Relaxed structures: amorphous SiO2/HfO2 with an oxide layer of 75% Ti and 25% Zr

Each slab has the added oxide between SiO2 below and HfO2 above. Learned potentials melted, quenched and relaxed it. DFT then relaxed only its middle, for up to 12 steps.

A slab (Hf24O112Si24Ti6Zr2), relaxed in r2SCAN:
168
Lattice="10.5 0 0 0 10.5 0 0 0 29" pbc="T T F"
O 3.967 4.629 5.184
O 3.258 1.998 5.419
O 1.226 3.705 5.475
O 4.621 7.228 5.517
Si 2.859 3.557 5.779
O 6.643 5.344 5.847
Si 5.016 5.669 5.931
O 9.648 1.973 6.247
O 9.304 4.615 6.227
O 6.356 9.007 6.181
O 3.869 9.921 6.236
O 8.404 7.239 6.285
O 8.76 9.915 6.408
Si 10.417 3.417 6.458
Si 4.815 8.59 6.451
Si 8.084 5.656 6.612
Si 3.644 0.997 6.666
Si 7.81 8.662 6.813
Si 8.967 0.831 7.196
O 5.014 1.647 7.255
O 2.965 3.715 7.39
O 4.716 5.544 7.509
O 2.458 1.23 7.808
O 7.546 1.38 7.754
O 0.539 3.223 7.976
O 4.599 8.04 7.98
O 8.011 5.58 8.24
O 2.336 6.853 8.164
Si 2.073 2.758 8.343
Si 6.07 1.26 8.402
Si 3.93 6.607 8.406
O 7.625 8.585 8.446
O 9.85 0.458 8.491
O 5.637 10.237 8.77
O 10.43 6.488 8.964
O 0.984 8.976 9.056
Si 1.227 7.393 9.235
Si 8.98 5.822 9.49
Si 6.677 9.259 9.556
O 5.612 2.263 9.678
Si 0.314 10.329 9.657
O 2.439 3.064 9.847
O 4.77 6.182 9.811
O 1.337 0.983 10.039
O 9.4 4.445 10.187
O 7.8 6.511 10.434
O 5.832 8.218 10.386
Si 6.145 6.672 10.609
O 1.808 7.07 10.714
O 7.561 9.943 10.754
Si 4.673 2.836 10.918
Si 1.906 2.055 11.177
O 3.913 4.31 11.186
O 10.376 9.837 11.194
O 3.576 1.828 11.546
O 0.707 3.185 11.621
Si 9.7 3.689 11.583
O 8.522 2.539 11.761
O 5.887 3.416 11.983
O 6.055 6.173 12.175
Si 2.046 7.513 12.235
O 6.409 1.049 12.345
Si 6.983 10.06 12.274
O 2.238 9.133 12.394
O 1.463 1.103 12.54
Si 7.104 2.471 12.53
Si 0.885 10.128 12.467
Ti 4.482 5.186 12.582
O 5.707 9.149 12.642
O 3.51 6.949 12.746
O 9.321 4.736 12.77
O 0.88 7.141 13.232
O 7.995 9.869 13.525
Ti 8.242 5.859 13.718
O 8.794 7.482 13.653
O 0.144 9.847 13.898
Zr 4.556 8.455 13.986
O 7.233 2.743 14.121
O 3.832 4.516 14.103
O 6.665 5.571 14.739
O 10.398 2.379 15.025
Hf 10.483 7.498 14.977
Si 7.672 9.361 15.038
O 6.414 8.32 15.156
O 4.184 9.957 15.17
O 9.252 5.7 15.292
O 1.244 5.791 15.341
O 4.33 6.946 15.386
Zr 0.416 0.548 15.519
O 2.251 1.188 15.639
O 7.363 0.314 15.777
Ti 6.97 2.064 15.768
Hf 3.105 5.264 15.799
Hf 10.444 4.167 15.86
O 8.909 8.826 15.983
O 1.196 8.903 16.011
Ti 5.993 6.43 16.076
O 5.139 2.037 16.173
Ti 3.71 0.646 16.384
O 8.326 3.246 16.446
O 1.992 3.705 16.519
O 5.048 4.848 16.82
O 10.442 7.084 17.346
O 0.087 1.229 17.647
O 2.925 6.543 17.569
O 7.088 6.979 17.59
Hf 1.662 8.137 17.848
O 10.286 3.91 17.93
O 2.928 9.975 17.884
O 6.862 2.029 18.008
O 3.5 2.001 18.063
Hf 5.175 3.222 18.141
Hf 8.916 8.086 18.093
Hf 1.563 2.929 18.301
Ti 8.587 3.155 18.278
O 7.632 4.437 18.915
O 0.164 9.112 18.871
O 8.342 9.982 18.861
O 5.287 10.006 19.213
Hf 10.224 0.422 19.424
O 2.336 4.283 19.381
O 5.1 4.73 19.427
Hf 3.61 0.517 19.509
Hf 6.838 0.611 19.497
Hf 3.37 5.993 19.491
Hf 6.711 6.155 19.485
O 8.733 1.914 19.843
O 1.585 1.463 19.853
O 5.138 1.965 19.948
O 5.074 7.211 19.95
O 8.414 7.263 19.86
O 1.989 7.435 19.86
O 3.395 0.738 21.587
O 6.892 0.74 21.585
O 10.39 0.738 21.582
O 3.394 5.988 21.585
O 6.888 5.989 21.587
O 10.393 5.987 21.582
O 3.396 3.265 21.778
O 6.889 3.266 21.779
O 10.394 3.263 21.777
O 3.395 8.515 21.778
O 6.891 8.517 21.777
O 10.393 8.515 21.777
Hf 1.645 2.149 22.065
Hf 5.142 2.148 22.069
Hf 8.642 2.149 22.067
Hf 1.643 7.4 22.064
Hf 5.143 7.398 22.068
Hf 8.642 7.4 22.066
Hf 3.395 4.735 23.169
Hf 6.892 4.734 23.171
Hf 10.394 4.735 23.166
Hf 3.395 9.984 23.169
Hf 6.893 9.985 23.169
Hf 10.394 9.987 23.166
O 1.639 0.78 23.539
O 5.147 0.779 23.545
O 8.645 0.779 23.541
O 1.64 6.029 23.535
O 5.143 6.028 23.543
O 8.645 6.026 23.536
O 1.646 3.587 23.592
O 5.141 3.584 23.6
O 8.642 3.585 23.593
O 1.645 8.839 23.59
O 5.144 8.836 23.596
O 8.642 8.837 23.592

A slab (Hf24O112Si24Ti6Zr2), relaxed in r2SCAN:
168
Lattice="10.5 0 0 0 10.5 0 0 0 29" pbc="T T F"
O 2.502 4.258 5.074
O 5.231 5.897 5.296
O 10.445 3.09 5.492
Si 3.899 4.96 5.723
O 7.493 2.953 5.918
O 7.966 6.501 5.953
Si 1.437 3.488 6.087
O 4.702 3.563 6.051
Si 9.06 3.06 6.433
Si 6.396 6.218 6.44
O 0.376 6.528 6.466
O 3.147 6.063 6.696
O 2.119 2.193 6.751
Si 6.14 3.351 6.8
Si 9.309 6.097 6.836
O 9.16 4.525 7.077
O 5.918 7.503 7.296
O 1.319 4.409 7.447
O 6.425 4.864 7.377
Si 1.668 5.991 7.386
O 9.197 1.808 7.466
O 5.834 2.175 7.87
O 5.696 10.062 8.034
O 3.481 0.656 8.116
Si 2.323 1.757 8.304
O 9.209 6.753 8.284
Si 5.029 0.92 8.534
Si 6.169 8.598 8.455
O 7.749 8.847 8.647
O 0.892 1.212 8.825
Si 9.854 1.72 8.949
O 1.892 6.64 8.866
Si 9.012 8.043 9.18
O 0.052 8.583 9.238
O 2.914 2.859 9.365
O 9.166 0.526 9.894
O 9.701 3.019 9.877
O 5.576 8.273 9.905
Si 1.119 7.578 9.988
O 4.985 1.328 10.103
Si 3.87 2.452 10.602
O 8.614 5.185 10.604
O 8.589 7.641 10.682
O 7.272 3.055 11.048
O 0.374 6.53 10.994
O 1.901 8.583 11.04
Si 8.782 3.658 11.051
O 4.715 3.699 11.206
Si 9.3 6.39 11.417
Si 6.152 8.691 11.375
O 7.409 9.731 11.395
Si 8.877 10.425 11.388
O 3.133 1.647 11.791
O 10.06 9.426 11.983
Si 6.046 3.29 12.055
O 6.303 7.275 12.117
O 4.973 9.609 12.068
O 8.824 1.165 12.431
Si 1.092 9.048 12.408
O 9.343 3.728 12.569
Ti 4.325 0.625 12.739
O 5.746 1.868 12.85
O 9.069 6.251 13.003
O 1.632 10.396 13.164
O 6.328 4.372 13.267
O 3.884 6.882 13.525
O 1.347 7.885 13.529
Zr 5.802 6.449 13.81
O 1.314 2.39 13.888
O 1.865 5.305 13.909
Si 8.605 1.267 14.037
Ti 8.712 4.728 14.05
Si 2.405 6.811 14.139
Si 1.073 0.859 14.377
O 4.251 0.006 14.47
O 7.499 0.186 14.46
O 6.596 8.244 14.491
O 7.976 2.696 14.562
O 9.994 0.777 14.726
O 4.148 2.752 14.691
Ti 1.246 3.906 14.844
Ti 5.997 2.785 15.017
O 7.563 5.928 15.118
Ti 5.966 9.973 15.05
O 10.033 4.417 15.235
O 1.931 0.563 15.717
O 2.555 6.99 15.794
O 5.194 6.565 15.975
O 5.696 1.274 16.08
Zr 3.582 1.606 16.161
Ti 7.244 7.511 16.166
O 5.873 3.916 16.33
O 2.129 3.409 16.368
O 8.726 8.406 16.508
O 5.821 9.082 16.578
Si 3.814 6.629 16.759
O 3.609 5.347 17.788
O 3.794 7.775 18.017
O 3.91 2.609 18.092
O 3.781 10.405 18.064
O 7.509 5.031 18.202
O 0.321 5.087 18.176
O 6.994 7.582 18.164
O 0.388 10.326 18.152
O 7.478 2.537 18.27
O 0.31 2.597 18.261
Hf 5.842 3.804 18.334
O 0.483 7.854 18.274
Hf 1.985 3.888 18.383
Hf 9.22 9.119 18.379
O 7.399 10.158 18.369
Hf 9.161 3.885 18.623
Hf 2.055 9.228 18.55
Hf 5.616 9.197 18.559
Hf 0.355 1.228 19.727
Hf 7.403 1.169 19.75
Hf 3.871 1.307 19.72
O 5.507 5.332 19.721
Hf 7.342 6.413 19.726
Hf 0.366 6.472 19.703
Hf 3.827 6.481 19.756
O 2.149 5.36 19.912
O 2.122 0.119 19.996
O 9.178 0.114 19.97
O 5.551 0.155 19.983
O 9.032 7.863 20.04
O 2.161 2.667 20.104
O 5.595 2.654 20.122
O 9.142 5.336 20.06
O 9.128 2.637 20.228
O 2.215 7.94 20.161
O 5.496 7.884 20.189
O 0.354 1.507 21.838
O 3.852 1.507 21.838
O 7.354 1.509 21.837
O 0.355 6.757 21.84
O 3.853 6.757 21.841
O 7.357 6.758 21.84
O 0.36 4.034 22.035
O 3.859 4.033 22.034
O 7.359 4.036 22.032
O 0.358 9.283 22.034
O 3.858 9.283 22.034
O 7.358 9.284 22.031
Hf 2.108 2.919 22.324
Hf 5.609 2.92 22.321
Hf 9.109 2.921 22.322
Hf 2.107 8.169 22.326
Hf 5.608 8.171 22.323
Hf 9.108 8.17 22.324
Hf 0.358 0.256 23.422
Hf 3.859 0.256 23.422
Hf 7.359 0.256 23.42
Hf 0.36 5.505 23.424
Hf 3.86 5.504 23.424
Hf 7.36 5.505 23.423
O 2.105 1.549 23.797
O 5.606 1.55 23.793
O 9.105 1.55 23.793
O 2.111 4.357 23.849
O 5.611 4.358 23.848
O 9.11 4.358 23.848
O 2.105 6.798 23.799
O 5.606 6.8 23.796
O 9.108 6.8 23.797
O 2.109 9.607 23.848
O 5.61 9.608 23.847
O 9.108 9.608 23.848

A slab (Hf24O112Si24Ti6Zr2), relaxed in r2SCAN:
168
Lattice="10.5 0 0 0 10.5 0 0 0 29" pbc="T T F"
O 4.016 4.548 5.335
O 9.2 5.596 5.407
O 5.059 8.904 5.416
O 6.581 5.103 5.541
O 1.372 5.433 5.455
O 3.246 7.139 5.515
O 7.426 7.683 5.58
O 5.934 2.507 5.699
O 7.062 10.428 5.653
O 8.515 2.015 5.802
O 2.529 9.743 5.793
Si 2.9 5.617 5.923
O 0.161 3.307 5.975
Si 5.436 4.038 6.007
Si 7.759 6.128 5.989
O 0.315 0.647 6.105
Si 0.003 4.905 6.128
Si 3.629 8.592 6.087
Si 6.535 8.962 6.082
Si 7.073 1.446 6.233
Si 9.963 1.967 6.505
Si 1.467 10.311 6.878
O 2.956 5.472 7.548
O 5.168 4.098 7.622
O 7.894 6.068 7.6
O 0.84 8.974 7.597
O 10.377 5.223 7.727
O 3.792 8.636 7.722
O 6.391 8.9 7.721
O 7.075 1.338 7.851
O 2.117 0.875 7.952
O 9.82 1.981 8.125
O 5.305 6.587 8.081
Si 4.356 5.309 8.346
O 4.625 1.343 8.431
Si 5.158 8.145 8.464
Si 9.157 5.873 8.58
Si 6.037 0.876 8.91
O 9.571 7.428 8.9
Si 0.061 8.679 8.992
Si 3.104 1.056 9.268
O 9.796 10.09 9.284
Si 9.729 1.19 9.52
O 4.322 5.06 9.9
O 8.759 5.112 9.911
O 5.133 8.301 10.028
O 1.165 8.326 10.095
O 6.308 0.121 10.229
O 8.304 1.548 10.212
O 2.927 10.257 10.2
O 3.126 2.28 10.338
O 0.325 1.745 10.547
Si 2.069 9.178 11.132
Si 7.563 0.578 11.287
O 6.65 4.379 11.257
Si 5.129 4.984 11.318
Si 8.276 4.745 11.433
Si 4.767 8.008 11.602
O 3.163 8.162 11.75
O 8.442 9.866 11.842
Si 3.055 2.796 11.917
O 9.326 3.575 11.868
O 5.189 6.477 11.931
Si 0.02 2.47 12.014
O 4.098 4.023 12.097
O 1.506 3.147 12.282
O 1.099 9.744 12.261
O 6.809 1.295 12.478
O 8.389 5.915 12.516
O 5.52 9.095 12.48
O 10.017 1.389 13.08
O 3.623 1.77 13.066
Hf 9.883 9.799 13.348
Hf 6.366 10.293 13.78
O 10.32 7.736 13.886
O 2.409 5.98 14.007
O 7.921 9.302 14.438
Hf 8.835 6.119 14.465
Ti 1.588 7.483 14.538
Si 4.17 2.124 14.582
O 10.371 4.885 14.798
O 2.646 8.901 14.815
O 5.599 1.406 14.889
O 4.264 3.721 14.888
O 6.649 6.555 14.943
O 7.932 4.285 15.12
O 10.326 10.295 15.221
O 5.458 9.189 15.272
O 1.079 2.805 15.45
Zr 1.841 4.711 15.475
Zr 5.972 4.702 15.636
O 3.208 1.359 15.654
Hf 9.578 3.092 15.85
Ti 6.972 8.208 15.902
O 8.196 1.533 16.192
O 1.415 6.695 16.226
O 8.65 7.242 16.192
Hf 3.734 9.879 16.168
Ti 9.62 10.453 16.811
O 4.909 5.725 16.933
Ti 1.853 1.863 17.116
Ti 6.617 1.611 17.205
O 2.537 3.823 17.219
O 7.929 9.577 17.217
O 6.336 3.474 17.326
O 2.172 0.006 17.391
O 0.019 1.513 17.356
O 9.889 4.129 17.397
O 5.199 0.28 17.534
O 6.247 8.004 17.648
O 3.424 8.467 17.611
O 10.38 8.916 17.598
Hf 1.486 7.678 18.127
Ti 4.595 6.981 18.195
Hf 8.764 7.681 18.206
O 7.996 5.864 18.683
O 2.814 6.171 18.689
O 7.198 1.188 18.8
O 2.691 1.863 18.859
O 10.439 6.632 18.873
Hf 6.516 9.815 19.085
Hf 2.909 4.155 19.183
Hf 6.491 4.605 19.307
Hf 9.775 4.727 19.275
Hf 3.015 10.32 19.312
O 5.377 6.288 19.564
O 8.061 8.726 19.75
O 1.621 8.957 19.685
O 4.757 3.591 19.751
O 8.183 3.608 19.819
O 1.062 3.826 19.773
O 4.694 9.224 19.758
O 2.971 4.884 21.429
O 6.473 4.885 21.428
O 9.972 4.884 21.428
O 2.97 10.136 21.441
O 6.473 10.135 21.439
O 9.97 10.136 21.444
O 2.972 2.355 21.628
O 6.469 2.356 21.629
O 9.97 2.357 21.63
O 2.971 7.61 21.633
O 6.47 7.609 21.632
O 9.971 7.609 21.634
Hf 1.221 3.47 21.91
Hf 4.721 3.469 21.912
Hf 8.22 3.471 21.911
Hf 1.221 8.723 21.925
Hf 4.722 8.722 21.923
Hf 8.221 8.723 21.924
Hf 2.971 0.886 23.023
Hf 6.47 0.884 23.022
Hf 9.969 0.888 23.024
Hf 2.971 6.131 23.015
Hf 6.47 6.132 23.015
Hf 9.97 6.13 23.015
O 1.221 2.032 23.44
O 4.719 2.03 23.443
O 8.219 2.032 23.441
O 1.22 4.835 23.385
O 4.722 4.835 23.386
O 8.223 4.837 23.385
O 1.221 7.276 23.444
O 4.719 7.276 23.445
O 8.219 7.276 23.444
O 1.222 10.09 23.4
O 4.725 10.088 23.397
O 8.219 10.089 23.399

A slab (Hf24O112Si24Ti6Zr2), relaxed in r2SCAN:
168
Lattice="10.5 0 0 0 10.5 0 0 0 29" pbc="T T F"
O 6.726 3.791 5.19
O 4.233 2.712 5.26
O 1.91 1.123 5.65
O 9.252 4.657 5.687
Si 5.255 3.833 5.876
O 4.84 5.424 5.854
O 0.233 6.815 6.004
O 0.331 9.541 6.026
Si 3.357 1.663 6.177
Si 7.985 3.82 6.218
O 4.16 0.255 6.404
O 8.288 2.269 6.537
O 8.543 8.26 6.479
Si 10.364 5.351 6.642
Si 10.164 8.204 6.639
Si 1.011 0.326 6.751
O 1.026 4.237 6.785
O 6.202 9.382 6.878
O 4.175 7.852 7.01
Si 4.406 6.244 7.22
Si 4.647 9.438 7.257
O 10.489 1.35 7.457
O 2.946 2.609 7.458
O 5.408 3.419 7.472
Si 7.622 9.087 7.532
O 7.623 4.59 7.609
O 3.037 5.492 7.611
Si 8.918 1.454 7.775
Si 2.288 4.052 7.786
O 8.337 10.475 7.869
O 1.908 10.267 7.976
O 9.9 5.67 8.174
O 10.433 8.205 8.253
O 5.475 5.844 8.429
Si 6.268 4.406 8.462
O 4.267 9.809 8.799
O 7.386 8.302 8.917
O 8.599 2.178 9.173
Si 10.288 6.881 9.18
Si 2.773 10.128 9.326
O 1.925 3.94 9.361
O 6.502 3.725 9.878
O 1.115 6.351 9.947
O 2.245 8.868 10.184
O 2.772 0.903 10.338
Si 7.653 2.681 10.371
O 9.246 7.287 10.352
Si 1.852 5.041 10.539
Si 7.864 8.135 10.45
O 6.925 1.48 11.13
O 3.331 5.386 11.108
O 7.891 9.591 11.14
O 8.59 3.506 11.371
O 6.9 7.279 11.416
O 1.051 4.415 11.802
Si 2.368 8.555 11.765
Si 2.51 1.001 11.941
Si 7.11 0.177 12.074
O 3.73 7.753 12.116
O 1.113 1.796 12.205
O 1.082 7.75 12.288
Si 3.878 6.161 12.429
O 2.394 9.99 12.541
O 5.612 10.322 12.652
O 3.672 1.677 12.836
O 5.405 5.754 12.762
Si 6.831 6.517 12.834
Si 0.846 3.237 12.875
Si 8.48 3.941 12.915
O 8.106 5.515 12.98
O 7.943 0.377 13.422
O 9.899 3.486 13.534
O 2.982 5.832 13.731
O 7.343 3.167 13.751
Ti 4.744 0.737 14.021
Ti 0.365 7.752 13.964
O 1.837 3.341 14.192
O 6.911 7.46 14.181
O 9.546 8.837 14.204
O 0.106 6.143 14.71
Hf 7.816 9.607 14.969
O 1.798 8.18 15.133
O 5.304 2.042 15.2
Zr 1.806 5.216 15.155
O 3.301 0.375 15.415
O 5.789 10.101 15.423
Ti 6.831 3.232 15.471
O 6.233 4.924 15.616
O 0.799 0.559 16.018
Ti 6.733 6.681 15.985
Zr 1.807 2.347 16.148
Ti 1.958 9.596 16.166
O 8.529 0.34 16.266
O 0.552 3.891 16.321
O 5.121 7.382 16.421
O 8.11 8.056 16.418
O 8.287 3.343 16.513
O 3.126 4.322 16.473
Hf 4.787 0.422 16.963
O 3.226 9.361 17.536
O 3.209 1.926 17.641
O 7.704 6.024 17.558
O 0.618 9.084 17.649
Hf 9.828 0.384 17.709
O 5.771 2.25 17.748
O 0.618 2.125 17.936
Hf 9.647 3.723 17.945
Hf 4.302 3.83 18.013
O 10.464 5.779 18.028
O 5.625 9.33 18.015
Hf 9.224 7.466 18.067
Ti 4.511 7.657 18.123
O 5.028 5.711 18.242
O 8.741 1.81 18.675
O 8.717 9.462 18.663
O 2.813 7.238 18.922
O 2.795 3.991 19.3
O 8.081 4.136 19.319
Hf 6.982 2.32 19.426
Hf 1.42 5.678 19.449
Hf 6.784 5.672 19.369
Hf 1.798 9.192 19.393
Hf 1.925 1.964 19.5
Hf 6.944 9.169 19.505
O 2.969 0.31 19.734
O 8.056 7.3 19.672
O 0.454 0.346 19.801
O 5.541 7.561 19.824
O 6.156 0.502 19.936
O 0.327 3.944 19.884
O 5.589 3.862 19.88
O 0.427 7.503 19.909
O 1.564 2.199 21.545
O 6.814 2.201 21.545
O 1.562 5.689 21.547
O 6.813 5.691 21.547
O 1.56 9.19 21.543
O 6.81 9.195 21.541
O 4.286 2.192 21.745
O 9.535 2.193 21.739
O 4.284 5.689 21.746
O 9.534 5.692 21.743
O 4.282 9.187 21.739
O 9.533 9.193 21.733
Hf 0.147 0.443 22.025
Hf 5.395 0.439 22.027
Hf 0.15 3.942 22.029
Hf 5.401 3.941 22.033
Hf 0.147 7.442 22.026
Hf 5.396 7.439 22.029
Hf 2.812 2.189 23.132
Hf 8.062 2.191 23.129
Hf 2.81 5.687 23.134
Hf 8.062 5.692 23.132
Hf 2.809 9.185 23.13
Hf 8.061 9.191 23.125
O 1.513 0.443 23.499
O 6.765 0.445 23.498
O 1.517 3.942 23.507
O 6.768 3.944 23.508
O 1.513 7.439 23.502
O 6.765 7.446 23.5
O 3.954 0.434 23.552
O 9.206 0.439 23.55
O 3.96 3.937 23.559
O 9.209 3.94 23.552
O 3.955 7.439 23.557
O 9.206 7.445 23.551

A slab (Hf24O112Si24Ti6Zr2), relaxed in r2SCAN:
168
Lattice="10.5 0 0 0 10.5 0 0 0 30" pbc="T T F"
O 2.177 1.953 5.468
O 4.917 3.121 5.73
O 10.025 1.533 5.886
O 7.594 2.522 5.982
O 1.139 9.95 5.988
O 7.888 10.375 6.115
Si 1.027 1.058 6.246
Si 3.613 2.255 6.241
O 4.228 0.771 6.415
Si 8.544 1.323 6.53
O 7.317 7.693 6.512
Si 6.32 3.353 6.567
O 6.665 4.953 6.574
O 0.892 7.412 6.726
O 9.104 5.886 6.847
O 3.289 8.769 6.866
Si 1.653 8.799 7.035
O 0.946 4.78 7.069
Si 7.343 9.203 7.115
Si 7.544 6.204 7.154
Si 0.102 6.146 7.376
Si 4.272 9.977 7.384
O 3.107 3.1 7.541
O 5.803 9.532 7.507
O 1.308 1.248 7.851
O 6.145 2.661 8.045
Si 2.081 4.221 8.076
O 8.712 1.345 8.175
O 3.034 5.487 8.432
O 8.376 9.32 8.395
O 1.35 9.315 8.576
O 7.179 6.339 8.733
O 3.615 0.023 8.769
Si 2.012 0.276 8.963
O 10.498 6.438 8.956
O 1.212 3.485 9.179
Si 8.544 0.18 9.299
Si 5.709 2.972 9.575
O 5.12 4.458 9.568
O 4.815 7.02 9.567
Si 4.02 5.631 9.729
O 7.168 0.364 10.141
Si 6.365 6.928 10.094
O 4.486 2.097 10.248
O 8.777 5.083 10.316
O 9.722 0.087 10.432
O 1.991 0.875 10.445
O 7.121 3.022 10.401
Si 10.048 6.051 10.421
Si 0.862 3.535 10.712
O 6.654 8.419 10.693
O 9.894 2.896 10.903
Si 8.429 3.689 11.044
O 0.766 5.143 11.076
Si 3.151 1.781 11.156
O 3.518 5.46 11.272
O 6.416 5.963 11.419
O 9.801 7.284 11.385
Si 6.872 9.866 11.404
O 2.234 3.113 11.474
Si 9.665 10.416 12.102
O 5.789 0.112 12.327
O 8.192 9.744 12.339
O 3.525 1.168 12.58
O 8.284 3.845 12.635
O 5.46 2.865 12.735
Hf 5.285 4.822 12.715
O 0.211 9.298 12.663
Ti 2.124 5.264 12.803
Si 10.47 7.711 12.828
O 9.866 1.276 12.925
Si 5.053 1.329 13.134
O 1.358 6.908 13.057
O 0.938 4.039 13.441
Hf 9.741 3.104 13.753
O 3.626 5.11 13.757
O 5.889 7.81 13.836
O 9.375 7.198 13.942
Ti 7.405 6.811 14.111
O 6.54 5.266 14.209
O 5.168 1.166 14.726
O 3.512 8.948 14.858
Si 4.928 8.239 15.114
O 9.485 4.77 15.181
O 1.252 0.445 15.488
O 9.161 2.255 15.493
O 8.84 9.817 15.691
O 0.676 8.238 15.847
O 1.52 5.749 15.941
O 7.677 6.989 15.881
O 5.917 9.261 15.914
O 4.615 6.905 16.014
Hf 10.093 6.664 16.085
Hf 2.178 9.412 16.285
Ti 5.189 0.59 16.468
Zr 10.093 0.696 16.47
Ti 9.119 3.794 16.682
O 4.363 4.61 16.794
Ti 2.967 6.014 16.84
O 7.435 4.166 17.013
Zr 7.73 9 17.025
Hf 6.102 5.677 17.107
O 3.847 10.105 17.37
O 6.75 0.454 17.5
O 4.438 1.945 17.489
O 10.449 2.678 17.677
O 10.022 5.18 17.722
O 2.476 7.575 17.827
O 9.244 7.647 17.775
O 1.081 0.086 18.011
O 6.321 7.514 18.052
O 9.071 10.387 18.238
O 2.522 4.879 18.429
Hf 4.272 3.642 18.623
Hf 0.776 4.09 18.838
O 5.664 4.999 18.908
Hf 3.921 0.586 19.246
O 2.53 2.394 19.445
Ti 0.109 0.174 19.5
Hf 7.363 0.523 19.453
O 5.659 2.089 19.622
O 5.502 9.878 19.728
Hf 9.242 7.511 19.799
O 9.192 1.612 19.852
Hf 2.237 7.778 19.856
Hf 5.924 7.851 19.948
O 7.801 9.019 19.909
O 2.775 9.623 19.909
O 0.526 6.218 20.101
O 0.22 8.928 20.075
O 4.036 6.884 20.212
O 7.574 6.431 20.263
O 0.49 3.709 20.886
O 4.038 3.864 20.968
O 7.556 3.72 21.152
O 0.698 1.118 21.275
O 7.373 1.225 21.412
O 3.948 1.28 21.367
Hf 2.331 2.673 21.516
Hf 9.212 2.69 21.573
Hf 5.787 2.77 21.571
O 5.77 7.176 21.947
O 2.268 7.177 21.953
O 9.282 7.173 21.952
Hf 4.04 5.642 22.15
Hf 7.545 5.64 22.149
Hf 0.54 5.639 22.151
O 2.289 4.654 22.648
O 5.79 4.656 22.647
O 2.273 9.747 22.629
O 5.778 9.748 22.618
O 9.273 9.743 22.632
O 9.289 4.649 22.657
Hf 0.519 0.345 23.177
Hf 4.02 0.348 23.166
Hf 7.521 0.347 23.178
O 2.279 1.683 23.332
O 5.777 1.683 23.334
O 9.28 1.679 23.35
Hf 2.276 8.079 23.758
Hf 5.777 8.084 23.753
Hf 9.279 8.076 23.76
O 0.53 6.825 23.896
O 4.029 6.829 23.89
O 7.53 6.831 23.887
O 0.525 9.265 24.478
O 4.032 9.27 24.47
O 7.519 9.268 24.478
